Relaxed point defects in Ge4Se9 (Pca21)

Each is one defect in a periodic cell, named by the atoms that it adds and removes. Nearby atoms may have rearranged, and its site needn't be the most stable one. Unless it was free, the lattice is the bulk crystal's, which may come from another functional.

Be in place of one Ge atom (BeGe31Se72, charge +1, atomic moments summing to 0.6 μB), loosely relaxed in r2SCAN+rVV10:
104
Lattice="0 7.0297 -12.094 0 -7.0297 -12.094 -17.8417 0 0" pbc="T T T"
Se -12.742 0.44 -20.574
Se -3.743 -0.38 -20.538
Se -0.189 -2.228 -20.257
Se -15.904 -1.195 -20.294
Se -6.966 1.262 -20.251
Ge -11.958 -1.306 -19.192
Ge -3.006 1.361 -19.112
Ge -4.025 -2.141 -18.97
Ge -12.962 2.175 -18.956
Se -9.707 -1.158 -18.504
Se -6.307 -2.341 -18.408
Se -0.771 1.17 -18.378
Se -15.227 2.396 -18.34
Ge -15.267 -2.234 -18.233
Ge -0.744 -1.202 -18.156
Ge -9.669 1.209 -18.188
Ge -6.342 2.266 -18.184
Se -13.282 -1.427 -17.249
Se -4.358 1.443 -17.197
Se -2.641 -2.084 -17.054
Se -11.575 2.046 -17.049
Se -16.886 -1.697 -16.585
Se -7.986 1.654 -16.579
Se -5.147 -0.398 -14.47
Se -14.092 0.334 -14.489
Se -5.674 3.254 -14.45
Se -5.74 -3.765 -14.441
Se -14.59 -3.38 -14.368
Se -14.819 3.855 -14.347
Se -8.571 4.632 -14.256
Se -1.979 1.191 -14.183
Se -17.685 2.23 -14.174
Se -8.795 -2.333 -14.093
Se -10.913 -1.274 -14.129
Se -17.616 -5.049 -14.021
Ge -5.901 -5.696 -13.084
Ge -14.845 -1.388 -13.057
Ge -5.913 1.342 -13.063
Ge -13.932 2.183 -12.986
Ge -4.907 -2.162 -12.897
Ge -4.834 4.873 -12.914
Be -15.207 5.386 -12.881
Ge -13.85 -4.808 -12.629
Se -8.16 -5.93 -12.452
Se -2.62 -2.395 -12.359
Se -8.156 1.175 -12.363
Ge -11.377 4.739 -12.377
Se -17.081 -1.207 -12.328
Se -11.67 2.405 -12.288
Se -2.56 4.633 -12.342
Ge -8.107 5.766 -12.191
Ge -2.607 -4.769 -12.075
Se -11.562 -4.633 -12.094
Ge -8.186 -1.194 -12.082
Ge -17.122 1.173 -12.101
Ge -2.584 2.246 -12.137
Ge -11.512 -2.238 -12.043
Ge -17.136 -5.979 -11.851
Se -17.052 5.738 -11.848
Se -13.353 5.979 -11.648
Se -4.628 -5.534 -11.117
Se -13.549 -1.491 -11.099
Se -4.583 1.481 -11.134
Se -6.277 -2.065 -10.974
Se -15.207 2.026 -10.998
Se -6.22 4.962 -11.003
Se -15.319 -4.829 -10.791
Se -9.832 5.221 -10.652
Se -9.86 -1.622 -10.456
Se -0.957 1.662 -10.509
Se -1.012 -5.247 -10.388
Se -12.247 3.875 -8.554
Se -3.219 -3.733 -8.364
Se -3.825 -0.366 -8.39
Se -12.683 0.391 -8.415
Se -3.197 3.263 -8.403
Se -12.119 -3.192 -8.329
Se -9.073 -4.694 -8.118
Se -0.164 -2.265 -8.077
Se -15.893 -1.199 -8.068
Se -6.938 1.216 -8.12
Se -9.053 2.268 -8.149
Ge -3.017 1.365 -6.996
Ge -12.955 2.235 -6.961
Ge -11.964 -1.294 -6.913
Ge -4.058 -2.134 -6.817
Se -15.23 2.42 -6.367
Se -0.784 1.176 -6.266
Se -6.331 -2.378 -6.243
Se -9.73 -1.1 -6.19
Ge -9.667 1.277 -6.068
Ge -6.333 2.309 -6.086
Ge -15.275 -2.251 -6.017
Ge -0.761 -1.196 -6.022
Se -4.344 1.532 -5.069
Se -13.315 -1.408 -4.992
Se -11.572 2.255 -5.048
Se -2.667 -2.065 -4.912
Se -7.995 1.788 -4.47
Se -16.94 -1.704 -4.413
Se -5.043 -0.378 -2.386
Se -10.685 -1.34 -2.327
Se -1.966 1.107 -1.979
Se -13.843 0.021 -1.642

Al in place of one Ge atom (AlGe31Se72, charge +1), loosely relaxed in r2SCAN+rVV10:
104
Lattice="0 7.0297 -12.094 0 -7.0297 -12.094 -17.8417 0 0" pbc="T T T"
Se -3.772 -0.339 -20.518
Se -12.785 0.53 -20.517
Se -6.973 1.275 -20.264
Se -0.194 -2.258 -20.156
Se -15.945 -1.135 -20.193
Ge -11.979 -1.242 -19.191
Ge -2.987 1.37 -19.086
Ge -4.019 -2.112 -18.964
Ge -12.966 2.265 -18.901
Se -9.733 -1.124 -18.489
Se -6.307 -2.331 -18.442
Se -0.758 1.171 -18.32
Ge -15.284 -2.245 -18.2
Ge -9.664 1.246 -18.195
Ge -6.334 2.286 -18.203
Se -15.208 2.5 -18.226
Ge -0.751 -1.206 -18.088
Se -13.273 -1.463 -17.236
Se -4.353 1.496 -17.185
Se -2.679 -2.06 -17.015
Se -11.55 2.105 -17.023
Se -7.969 1.649 -16.595
Se -16.906 -1.798 -16.518
Se -14.165 0.23 -14.581
Se -5.069 -0.392 -14.469
Se -5.771 3.231 -14.478
Se -14.628 3.813 -14.453
Se -5.779 -3.758 -14.438
Se -10.776 5.649 -14.36
Se -14.547 -3.469 -14.319
Se -17.734 2.19 -14.298
Se -2 1.098 -14.205
Se -8.656 4.583 -14.233
Se -8.737 -2.41 -14.079
Se -10.862 -1.355 -14.125
Se -17.609 -5.047 -14.015
Ge -13.762 2.053 -13.159
Ge -5.923 -5.701 -13.091
Ge -5.905 1.325 -13.073
Ge -14.799 -1.462 -13.047
Ge -4.897 4.855 -12.975
Ge -4.867 -2.179 -12.911
Se -8.184 -5.938 -12.45
Ge -13.789 -4.861 -12.545
Se -2.605 4.625 -12.496
Se -2.581 -2.461 -12.423
Se -8.144 1.118 -12.383
Se -11.569 2.273 -12.31
Al -15.369 4.562 -12.335
Ge -11.39 4.654 -12.315
Se -16.991 -1.172 -12.183
Ge -17.165 1.198 -12.223
Ge -2.607 2.261 -12.199
Ge -8.141 5.758 -12.197
Ge -2.588 -4.833 -12.109
Ge -8.137 -1.241 -12.076
Ge -11.454 -2.238 -12.008
Ge -17.097 -6 -11.882
Se -11.534 -4.616 -11.928
Se -17.307 5.68 -11.715
Se -13.419 5.868 -11.539
Se -15.213 2.28 -11.184
Se -4.621 -5.555 -11.144
Se -13.476 -1.364 -11.119
Se -4.571 1.494 -11.145
Se -6.214 -2.074 -10.971
Se -6.25 4.936 -11.039
Se -15.307 -4.887 -10.74
Se -0.919 1.768 -10.582
Se -9.838 5.212 -10.622
Se -0.986 -5.29 -10.415
Se -9.798 -1.634 -10.428
Se -12.261 3.962 -8.589
Se -12.582 0.49 -8.467
Se -3.177 -3.729 -8.356
Se -3.808 -0.341 -8.387
Se -3.172 3.294 -8.396
Se -12.17 -3.108 -8.303
Se -8.99 2.289 -8.182
Se -9.066 -4.649 -8.115
Se -15.919 -1.162 -8.074
Se -6.891 1.206 -8.13
Se -0.167 -2.27 -8.047
Ge -3.001 1.393 -6.993
Ge -12.945 2.301 -7.002
Ge -11.962 -1.2 -6.921
Ge -4.043 -2.122 -6.827
Se -15.219 2.411 -6.392
Se -6.326 -2.355 -6.273
Se -0.765 1.199 -6.273
Se -9.736 -1.064 -6.166
Ge -9.64 1.314 -6.111
Ge -6.308 2.324 -6.102
Ge -15.28 -2.141 -6.007
Ge -0.766 -1.169 -6.009
Se -4.323 1.571 -5.065
Se -11.529 2.349 -5.11
Se -13.365 -1.147 -5.036
Se -2.674 -2.037 -4.903
Se -7.98 1.803 -4.497
Se -16.941 -1.633 -4.39
Se -5.112 -0.379 -2.421
Se -1.927 1.021 -1.984
Se -13.901 -0.005 -1.499

Al in place of one Ge atom (AlGe31Se72, atomic moments summing to 0.6 μB), loosely relaxed in r2SCAN+rVV10:
104
Lattice="0 7.0297 -12.094 0 -7.0297 -12.094 -17.8417 0 0" pbc="T T T"
Se -3.773 -0.356 -20.508
Se -12.709 0.409 -20.492
Se -0.125 -2.273 -20.197
Se -15.858 -1.193 -20.217
Se -6.95 1.278 -20.201
Ge -11.916 -1.316 -19.084
Ge -2.998 1.38 -19.1
Ge -4.012 -2.119 -18.937
Ge -12.937 2.18 -18.924
Se -6.288 -2.336 -18.352
Se -9.675 -1.12 -18.377
Se -0.754 1.192 -18.397
Se -15.202 2.416 -18.317
Ge -15.239 -2.239 -18.17
Ge -0.718 -1.18 -18.157
Ge -9.649 1.25 -18.133
Ge -6.318 2.305 -18.149
Se -13.252 -1.457 -17.157
Se -4.324 1.498 -17.165
Se -2.621 -2.044 -17.032
Se -11.555 2.108 -17.011
Se -16.89 -1.68 -16.553
Se -7.968 1.732 -16.535
Se -5.133 -0.382 -14.457
Se -5.734 -3.766 -14.438
Se -14.72 -3.292 -14.376
Se -14.111 0.357 -14.447
Se -5.763 3.257 -14.428
Se -14.632 3.771 -14.411
Se -1.975 -5.667 -14.223
Se -17.52 -5.333 -14.211
Se -8.778 -2.304 -14.173
Se -10.892 -1.235 -14.179
Se -1.949 1.183 -14.156
Se -17.681 2.259 -14.156
Se -8.754 4.721 -14.178
Se -10.873 5.776 -14.17
Ge -5.927 -5.694 -13.076
Ge -14.87 -1.363 -13.013
Ge -5.922 1.341 -13.04
Ge -4.909 -2.156 -12.895
Ge -13.825 2.131 -12.893
Ge -4.888 4.883 -12.924
Ge -14.913 5.59 -12.924
Ge -13.911 -4.887 -12.776
Se -11.577 -4.716 -12.405
Se -2.597 4.676 -12.403
Se -8.163 -5.889 -12.35
Se -2.633 -2.383 -12.318
Se -8.156 1.135 -12.31
Se -11.54 2.321 -12.334
Ge -11.531 -2.332 -12.164
Se -17.085 -1.158 -12.234
Ge -8.2 -1.243 -12.109
Ge -17.107 1.223 -12.08
Ge -2.585 2.292 -12.149
Ge -11.481 4.705 -12.139
Ge -8.166 5.795 -12.12
Ge -2.564 -4.758 -12.049
Se -17.045 5.694 -11.98
Al -17.095 -5.99 -11.863
Se -4.58 -5.596 -11.155
Se -13.48 -1.483 -11.128
Se -4.569 1.505 -11.128
Se -13.417 5.569 -11.118
Se -6.288 -2.093 -10.984
Se -15.189 2.068 -10.967
Se -6.249 4.964 -10.997
Se -15.211 -4.938 -10.854
Se -9.879 -1.797 -10.535
Se -0.948 1.774 -10.507
Se -9.821 5.238 -10.521
Se -0.992 -5.28 -10.423
Se -3.211 -3.715 -8.355
Se -12.118 -3.23 -8.362
Se -3.786 -0.358 -8.394
Se -12.69 0.417 -8.424
Se -3.188 3.294 -8.38
Se -12.084 3.796 -8.37
Se -9.063 -4.682 -8.079
Se -0.144 -2.278 -8.08
Se -15.881 -1.193 -8.104
Se -6.947 1.261 -8.119
Se -9.054 2.347 -8.095
Ge -11.924 -1.307 -6.994
Ge -2.996 1.378 -7.003
Ge -4.028 -2.116 -6.809
Ge -12.93 2.177 -6.847
Se -9.672 -1.123 -6.318
Se -0.758 1.188 -6.274
Se -15.209 2.406 -6.282
Se -6.295 -2.338 -6.202
Ge -15.232 -2.229 -6.061
Ge -9.649 1.247 -6.058
Ge -6.322 2.31 -6.078
Ge -0.729 -1.188 -6.036
Se -13.263 -1.385 -5.064
Se -4.333 1.51 -5.079
Se -2.631 -2.039 -4.905
Se -11.555 2.094 -4.928
Se -7.969 1.746 -4.461
Se -16.892 -1.699 -4.441
Se -5.16 -0.389 -2.409
Se -14.391 0.402 -2.251

Al in place of one Ge atom (AlGe31Se72, charge -1), relaxed in r2SCAN+rVV10:
104
Lattice="0 7.0297 -12.094 0 -7.0297 -12.094 -17.8417 0 0" pbc="T T T"
Se -3.778 -0.397 -20.511
Se -12.741 0.373 -20.508
Se -0.122 -2.311 -20.169
Se -15.855 -1.237 -20.188
Se -6.968 1.231 -20.222
Se -9.076 2.318 -20.192
Ge -11.927 -1.347 -19.1
Ge -3 1.337 -19.106
Ge -4.011 -2.163 -18.94
Ge -12.946 2.133 -18.923
Se -9.677 -1.145 -18.412
Se -0.766 1.152 -18.376
Se -15.226 2.367 -18.364
Se -6.285 -2.389 -18.35
Ge -6.327 2.277 -18.183
Ge -15.229 -2.263 -18.131
Ge -0.715 -1.222 -18.129
Ge -9.662 1.224 -18.147
Se -13.23 -1.471 -17.151
Se -4.337 1.48 -17.182
Se -2.63 -2.091 -17.027
Se -11.56 2.066 -17.007
Se -7.976 1.731 -16.56
Se -16.884 -1.689 -16.521
Se -5.2 -0.406 -14.49
Se -5.743 3.246 -14.454
Se -5.766 -3.796 -14.439
Se -14.65 -3.261 -14.386
Se -14.057 0.352 -14.42
Se -14.722 3.772 -14.425
Se -1.953 -5.819 -14.15
Se -1.932 1.207 -14.179
Se -17.655 2.297 -14.154
Se -8.827 4.765 -14.154
Se -17.676 -4.76 -14.117
Se -8.825 -2.294 -14.127
Se -10.931 -1.204 -14.122
Ge -5.927 1.337 -13.07
Ge -5.929 -5.7 -13.038
Ge -14.846 -1.359 -13.006
Al -14.884 5.679 -12.995
Ge -13.833 -4.913 -12.871
Ge -4.931 -2.168 -12.922
Ge -13.845 2.197 -12.93
Ge -4.914 4.86 -12.917
Se -2.649 -2.359 -12.374
Se -11.558 2.402 -12.369
Se -2.626 4.663 -12.391
Se -8.156 -5.886 -12.291
Se -11.555 -4.644 -12.269
Se -17.086 -1.148 -12.286
Se -8.157 1.165 -12.32
Ge -2.579 2.281 -12.164
Se -17.114 5.877 -12.206
Ge -17.114 -5.854 -12.051
Ge -2.588 -4.741 -12.131
Ge -11.547 -2.271 -12.079
Ge -8.214 -1.209 -12.091
Ge -17.087 1.228 -12.089
Ge -11.579 4.785 -12.092
Ge -8.211 5.793 -12.096
Se -4.564 1.462 -11.163
Se -4.577 -5.545 -11.127
Se -13.524 -1.477 -11.068
Se -13.528 5.52 -11.068
Se -15.225 -4.902 -10.958
Se -6.299 -2.086 -10.997
Se -15.185 2.076 -10.973
Se -6.292 4.917 -11.002
Se -0.947 -5.193 -10.486
Se -9.882 -1.678 -10.48
Se -0.946 1.76 -10.521
Se -9.871 5.295 -10.498
Se -3.194 -3.774 -8.386
Se -12.1 -3.277 -8.355
Se -3.779 -0.4 -8.445
Se -12.734 0.377 -8.363
Se -3.199 3.259 -8.397
Se -12.091 3.726 -8.331
Se -0.109 -2.315 -8.097
Se -15.848 -1.224 -8.092
Se -6.963 1.229 -8.133
Se -9.075 2.313 -8.081
Ge -11.929 -1.361 -6.973
Ge -2.992 1.331 -7.039
Ge -4.013 -2.152 -6.857
Ge -12.931 2.139 -6.778
Se -6.289 -2.367 -6.273
Se -9.672 -1.169 -6.31
Se -0.747 1.154 -6.343
Se -15.201 2.38 -6.186
Ge -0.712 -1.217 -6.065
Ge -6.312 2.254 -6.087
Ge -15.23 -2.281 -6.043
Ge -9.649 1.201 -6.042
Se -4.317 1.452 -5.104
Se -13.235 -1.516 -5.029
Se -2.625 -2.071 -4.949
Se -11.538 2.024 -4.874
Se -7.948 1.678 -4.464
Se -16.894 -1.697 -4.448
Se -5.173 -0.391 -2.376
Se -14.029 0.366 -2.313
Se -10.926 -1.155 -2.025

In in place of one Ge atom (Ge31InSe72, charge -1), relaxed in r2SCAN+rVV10:
104
Lattice="0 7.0297 -12.094 0 -7.0297 -12.094 -17.8417 0 0" pbc="T T T"
Se -3.799 -0.398 -20.554
Se -12.696 0.394 -20.516
Se -15.88 -1.23 -20.253
Se -6.965 1.196 -20.246
Se -9.066 2.296 -20.201
Ge -2.992 1.328 -19.151
Ge -11.917 -1.353 -19.119
Ge -4.02 -2.17 -18.982
Ge -12.926 2.144 -18.924
Se -0.749 1.132 -18.456
Se -6.298 -2.385 -18.404
Se -9.678 -1.164 -18.388
Se -15.202 2.34 -18.328
Ge -15.243 -2.256 -18.201
Ge -0.725 -1.241 -18.197
Ge -9.644 1.206 -18.151
Ge -6.314 2.252 -18.214
Se -13.266 -1.443 -17.204
Se -4.317 1.471 -17.218
Se -2.635 -2.082 -17.071
Se -11.537 2.06 -17.012
Se -16.894 -1.697 -16.586
Se -7.942 1.696 -16.577
Se -5.129 -0.398 -14.56
Se -5.663 -3.783 -14.486
Se -14.01 0.308 -14.498
Se -5.687 3.292 -14.468
Se -14.675 -3.32 -14.409
Se -14.717 3.765 -14.353
Se -8.876 -2.319 -14.201
Se -10.984 -1.202 -14.226
Se -1.92 1.243 -14.186
Se -1.919 -5.798 -14.123
Se -17.639 -4.725 -14.122
Se -10.906 5.741 -14.078
Se -17.653 2.335 -14.003
Se -8.773 4.718 -14.048
Ge -5.929 1.333 -13.159
Ge -5.857 -5.67 -13.075
Ge -14.864 -1.34 -13.113
Ge -4.916 -2.131 -12.954
Ge -14.835 5.648 -13.004
Ge -13.804 -4.879 -12.854
Ge -4.881 4.856 -12.869
Se -8.197 1.189 -12.557
In -13.721 2.073 -12.618
Se -8.097 -5.824 -12.374
Se -17.112 -1.192 -12.401
Se -11.532 -4.594 -12.282
Se -2.645 -2.315 -12.331
Se -2.623 4.584 -12.255
Ge -8.248 -1.17 -12.215
Se -17.064 5.916 -12.234
Ge -17.071 -5.779 -12.05
Ge -2.562 -4.695 -12.119
Ge -11.576 -2.205 -12.144
Ge -2.637 2.188 -12.134
Ge -8.171 5.875 -12.051
Ge -17.113 1.166 -11.971
Ge -11.469 4.758 -11.974
Se -11.294 2.422 -11.926
Se -4.664 1.416 -11.19
Se -4.563 -5.479 -11.126
Se -6.358 -2.054 -11.08
Se -13.57 -1.467 -11.134
Se -13.528 5.506 -11.051
Se -6.271 4.966 -10.96
Se -15.169 -4.915 -10.929
Se -15.378 1.995 -10.66
Se -9.913 -1.555 -10.573
Se -0.914 -5.194 -10.483
Se -1.093 1.509 -10.486
Se -9.863 5.627 -10.427
Se -3.178 -3.764 -8.404
Se -3.786 -0.396 -8.429
Se -12.723 0.351 -8.374
Se -3.179 3.241 -8.411
Se -12.057 3.743 -8.384
Se -12.094 -3.25 -8.346
Se -0.119 -2.299 -8.081
Se -6.962 1.181 -8.101
Se -9.067 2.273 -8.094
Se -0.129 4.687 -8.139
Se -15.85 -1.221 -8.041
Ge -2.995 1.331 -7.02
Ge -4.021 -2.162 -6.861
Ge -11.942 -1.353 -6.934
Ge -12.934 2.157 -6.845
Se -6.306 -2.395 -6.327
Se -0.762 1.143 -6.285
Se -15.211 2.391 -6.285
Se -9.7 -1.154 -6.215
Ge -6.321 2.263 -6.083
Ge -15.245 -2.308 -6.008
Ge -0.727 -1.233 -6.034
Ge -9.658 1.221 -6.028
Se -4.324 1.473 -5.091
Se -13.249 -1.542 -4.995
Se -2.655 -2.091 -4.94
Se -11.564 2.097 -4.919
Se -16.926 -1.767 -4.415
Se -7.967 1.737 -4.45
Se -5.06 -0.396 -2.344
Se -14.012 0.356 -2.287

In in place of one Ge atom (Ge31InSe72, charge +1), relaxed in r2SCAN+rVV10:
104
Lattice="0 7.0297 -12.094 0 -7.0297 -12.094 -17.8417 0 0" pbc="T T T"
Se -3.743 -0.348 -20.523
Se -12.804 0.498 -20.538
Se -6.969 1.314 -20.257
Se -15.945 -1.189 -20.215
Se -0.191 -2.315 -20.114
Ge -11.974 -1.273 -19.226
Ge -2.992 1.36 -19.073
Ge -4.001 -2.117 -18.964
Ge -12.978 2.243 -18.932
Se -9.723 -1.122 -18.543
Se -6.288 -2.333 -18.431
Se -0.76 1.16 -18.318
Se -15.229 2.489 -18.286
Ge -15.273 -2.266 -18.21
Ge -9.669 1.245 -18.214
Ge -6.336 2.297 -18.183
Ge -0.74 -1.215 -18.071
Se -13.253 -1.485 -17.262
Se -4.364 1.468 -17.176
Se -11.567 2.082 -17.051
Se -2.669 -2.076 -17.008
Se -7.99 1.662 -16.596
Se -16.873 -1.773 -16.519
Se -14.106 0.194 -14.61
Se -5.135 -0.394 -14.494
Se -5.744 3.244 -14.476
Se -14.557 3.751 -14.527
Se -5.775 -3.774 -14.418
Se -14.518 -3.498 -14.373
Se -10.745 5.668 -14.35
Se -17.719 2.177 -14.3
Se -2.017 1.142 -14.248
Se -8.624 4.608 -14.23
Se -8.758 -2.391 -14.064
Se -10.883 -1.348 -14.144
Se -17.597 -5.018 -14.008
Ge -13.743 2.014 -13.17
Ge -14.805 -1.499 -13.106
Ge -5.918 1.334 -13.085
Ge -5.912 -5.701 -13.047
Ge -4.879 4.851 -12.952
Ge -4.915 -2.153 -12.91
Ge -13.761 -4.871 -12.588
Se -2.594 4.607 -12.453
Se -8.168 -5.945 -12.394
Se -2.628 -2.367 -12.402
Se -17.05 -1.285 -12.36
Se -8.154 1.155 -12.38
In -15.645 4.562 -12.36
Ge -17.173 1.08 -12.264
Se -11.578 2.284 -12.278
Ge -11.407 4.662 -12.328
Ge -2.608 2.24 -12.207
Ge -8.121 5.746 -12.175
Ge -2.6 -4.73 -12.076
Ge -8.169 -1.207 -12.071
Se -11.514 -4.612 -11.951
Ge -11.48 -2.227 -12.026
Ge -17.11 -5.826 -11.819
Se -13.373 5.9 -11.536
Se -17.512 5.922 -11.423
Se -4.562 1.444 -11.163
Se -15.208 2.062 -11.206
Se -4.605 -5.517 -11.103
Se -13.523 -1.391 -11.149
Se -6.255 -2.053 -10.964
Se -6.221 4.934 -11.016
Se -15.245 -4.803 -10.752
Se -0.906 1.702 -10.619
Se -9.83 5.151 -10.634
Se -0.973 -5.026 -10.375
Se -9.848 -1.58 -10.438
Se -12.272 3.932 -8.618
Se -12.601 0.459 -8.481
Se -3.794 -0.359 -8.36
Se -3.18 3.275 -8.395
Se -3.195 -3.723 -8.316
Se -12.146 -3.142 -8.328
Se -8.983 2.288 -8.198
Se -9.067 -4.62 -8.116
Se -15.906 -1.148 -8.067
Se -6.881 1.211 -8.14
Se -0.158 -2.251 -8.016
Ge -11.939 -1.227 -6.953
Ge -2.995 1.388 -6.979
Ge -12.94 2.279 -7.018
Ge -4.035 -2.118 -6.774
Se -15.211 2.389 -6.394
Se -0.76 1.217 -6.251
Se -6.31 -2.341 -6.193
Se -9.705 -1.076 -6.225
Ge -9.632 1.302 -6.131
Ge -6.305 2.319 -6.104
Ge -15.255 -2.154 -6.015
Ge -0.752 -1.149 -5.979
Se -4.328 1.556 -5.057
Se -11.52 2.328 -5.132
Se -13.313 -1.215 -5.048
Se -2.648 -2.028 -4.861
Se -7.981 1.79 -4.508
Se -16.897 -1.608 -4.388
Se -5.073 -0.365 -2.377
Se -1.921 1.058 -1.907
Se -13.882 -0.023 -1.511

In in place of one Ge atom (Ge31InSe72, atomic moments summing to 0.6 μB), loosely relaxed in r2SCAN+rVV10:
104
Lattice="0 7.0297 -12.094 0 -7.0297 -12.094 -17.8417 0 0" pbc="T T T"
Se -3.781 -0.344 -20.501
Se -12.71 0.389 -20.491
Se -0.123 -2.26 -20.205
Se -15.85 -1.187 -20.22
Se -6.954 1.321 -20.173
Ge -11.905 -1.325 -19.078
Ge -3.016 1.39 -19.085
Ge -4.018 -2.11 -18.934
Ge -12.943 2.176 -18.937
Se -9.667 -1.109 -18.369
Se -0.762 1.205 -18.401
Se -6.293 -2.331 -18.343
Se -15.21 2.42 -18.337
Ge -15.235 -2.244 -18.177
Ge -0.718 -1.17 -18.164
Ge -9.662 1.261 -18.118
Ge -6.332 2.326 -18.108
Se -13.245 -1.484 -17.155
Se -4.335 1.498 -17.146
Se -2.618 -2.034 -17.034
Se -11.58 2.11 -17.011
Se -16.888 -1.677 -16.564
Se -7.992 1.743 -16.509
Se -5.164 -0.368 -14.47
Se -14.118 0.303 -14.473
Se -14.551 3.728 -14.457
Se -5.763 -3.758 -14.432
Se -14.767 -3.35 -14.361
Se -5.757 3.271 -14.43
Se -17.595 -5.277 -14.288
Se -2.033 -5.629 -14.192
Se -8.768 -2.261 -14.19
Se -10.879 -1.185 -14.206
Se -1.942 1.173 -14.18
Se -17.661 2.218 -14.198
Se -8.733 4.723 -14.182
Se -10.866 5.751 -14.158
Ge -5.953 -5.68 -13.061
Ge -14.88 -1.402 -13.024
Ge -5.917 1.358 -13.04
Ge -4.936 -2.134 -12.902
Ge -13.791 2.075 -12.93
Ge -4.882 4.894 -12.925
Ge -14.886 5.504 -12.935
Ge -13.854 -4.907 -12.77
Se -11.507 -4.693 -12.543
Se -11.508 2.262 -12.359
Se -2.582 4.681 -12.441
Se -8.18 -5.902 -12.318
Se -2.663 -2.341 -12.322
Se -8.145 1.164 -12.287
Ge -11.519 -2.316 -12.212
Se -17.09 -1.175 -12.239
Ge -2.568 2.296 -12.175
Ge -8.202 -1.215 -12.114
Ge -17.094 1.208 -12.107
Ge -11.459 4.645 -12.142
Ge -8.157 5.78 -12.113
Ge -2.597 -4.706 -12.003
Se -17.023 5.464 -12.002
In -17.06 -6.043 -11.78
Se -13.463 -1.485 -11.156
Se -4.617 -5.56 -11.138
Se -4.541 1.5 -11.142
Se -13.4 5.493 -11.12
Se -6.3 -2.073 -10.984
Se -15.162 2.037 -11.008
Se -6.231 4.96 -10.991
Se -14.991 -4.928 -10.748
Se -9.893 -1.776 -10.559
Se -0.926 1.79 -10.534
Se -9.802 5.18 -10.522
Se -1.095 -5.166 -10.296
Se -12.124 -3.237 -8.379
Se -3.805 -0.347 -8.364
Se -12.699 0.42 -8.447
Se -3.193 3.303 -8.38
Se -12.067 3.792 -8.369
Se -3.263 -3.687 -8.308
Se -9.076 -4.657 -8.057
Se -0.175 -2.262 -8.063
Se -15.904 -1.194 -8.114
Se -6.939 1.275 -8.123
Se -9.048 2.359 -8.1
Ge -11.928 -1.305 -7.022
Ge -3.001 1.396 -6.99
Ge -12.931 2.172 -6.859
Ge -4.054 -2.085 -6.753
Se -9.67 -1.125 -6.366
Se -0.763 1.204 -6.262
Se -15.215 2.402 -6.305
Se -6.309 -2.313 -6.109
Ge -15.24 -2.223 -6.072
Ge -9.65 1.242 -6.074
Ge -6.326 2.314 -6.073
Ge -0.733 -1.171 -6.012
Se -13.27 -1.361 -5.092
Se -4.335 1.532 -5.064
Se -2.633 -2.013 -4.867
Se -11.559 2.075 -4.938
Se -7.978 1.735 -4.465
Se -16.885 -1.698 -4.434
Se -5.172 -0.369 -2.394
Se -14.416 0.371 -2.215

Y in place of one Ge atom (Ge31Se72Y, charge -1), loosely relaxed in r2SCAN+rVV10:
104
Lattice="0 7.0297 -12.094 0 -7.0297 -12.094 -17.8417 0 0" pbc="T T T"
Se -3.733 -0.386 -20.522
Se -12.749 0.378 -20.463
Se -15.844 -1.226 -20.18
Se -6.945 1.235 -20.237
Se -0.098 -2.323 -20.118
Ge -11.91 -1.338 -19.068
Ge -2.96 1.343 -19.107
Ge -3.98 -2.142 -18.939
Ge -12.944 2.155 -18.896
Se -9.651 -1.151 -18.416
Se -6.254 -2.362 -18.328
Se -0.749 1.13 -18.319
Se -15.199 2.396 -18.264
Ge -9.637 1.219 -18.156
Ge -6.301 2.261 -18.188
Ge -15.2 -2.25 -18.128
Ge -0.702 -1.241 -18.078
Se -4.319 1.452 -17.191
Se -13.21 -1.479 -17.117
Se -2.617 -2.143 -17.012
Se -11.534 2.053 -17.001
Se -7.954 1.713 -16.569
Se -16.801 -1.586 -16.5
Se -0.407 -4.145 -14.981
Se -5.324 -0.406 -14.534
Se -5.774 -3.834 -14.422
Se -14.126 0.264 -14.351
Se -5.787 3.237 -14.436
Se -14.556 3.726 -14.425
Se -1.924 -5.774 -14.162
Se -14.786 -3.392 -14.186
Se -1.938 1.148 -14.171
Se -17.654 2.182 -14.166
Se -8.815 -2.298 -14.126
Se -10.927 -1.225 -14.105
Se -8.774 4.745 -14.131
Se -10.902 5.767 -14.137
Ge -5.965 1.32 -13.066
Ge -5.869 -5.711 -12.981
Y -16.999 -5.556 -12.955
Ge -4.958 -2.149 -12.963
Ge -14.994 5.555 -12.951
Ge -14.886 -1.423 -12.873
Ge -13.834 2.1 -12.87
Ge -4.942 4.851 -12.903
Ge -13.768 -4.954 -12.607
Se -2.686 -2.242 -12.475
Se -11.421 -4.711 -12.407
Se -2.647 4.653 -12.408
Se -8.175 1.143 -12.253
Se -11.555 2.306 -12.293
Se -17.179 5.734 -12.345
Se -8.093 -5.886 -12.168
Ge -2.592 2.271 -12.18
Ge -2.478 -4.609 -12.123
Ge -11.504 -2.337 -12.081
Se -17.088 -1.167 -12.07
Ge -8.206 -1.234 -12.072
Ge -11.555 4.692 -12.119
Ge -8.193 5.797 -12.056
Ge -17.11 1.214 -12.047
Se -4.562 1.42 -11.185
Se -4.445 -5.542 -11.132
Se -13.493 5.558 -11.115
Se -6.286 -2.113 -11.006
Se -13.453 -1.529 -11.02
Se -6.29 4.882 -10.964
Se -15.204 2.105 -10.949
Se -15.115 -5.074 -10.787
Se -0.69 -4.818 -10.706
Se -9.857 -1.754 -10.463
Se -0.971 1.799 -10.511
Se -9.894 5.253 -10.502
Se -3.095 -3.754 -8.374
Se -3.812 -0.408 -8.425
Se -12.688 0.402 -8.374
Se -3.228 3.245 -8.393
Se -12.095 -3.258 -8.318
Se -12.131 3.775 -8.346
Se -9.053 -4.707 -8.101
Se -0.104 -2.362 -8.075
Se -15.853 -1.244 -8.089
Se -6.942 1.244 -8.109
Se -9.05 2.326 -8.081
Ge -11.915 -1.329 -6.954
Ge -3.005 1.322 -7.027
Ge -3.996 -2.177 -6.847
Ge -12.932 2.161 -6.796
Se -0.745 1.136 -6.396
Se -6.276 -2.386 -6.264
Se -9.663 -1.139 -6.276
Se -15.196 2.389 -6.169
Ge -0.712 -1.224 -6.062
Ge -6.289 2.283 -6.066
Ge -15.224 -2.244 -6.026
Ge -9.63 1.234 -6.037
Se -4.312 1.446 -5.075
Se -13.255 -1.394 -5.029
Se -2.63 -2.041 -4.923
Se -11.528 2.086 -4.898
Se -16.896 -1.7 -4.425
Se -7.949 1.737 -4.45
Se -5.264 -0.425 -2.359
Se -14.381 0.428 -2.216
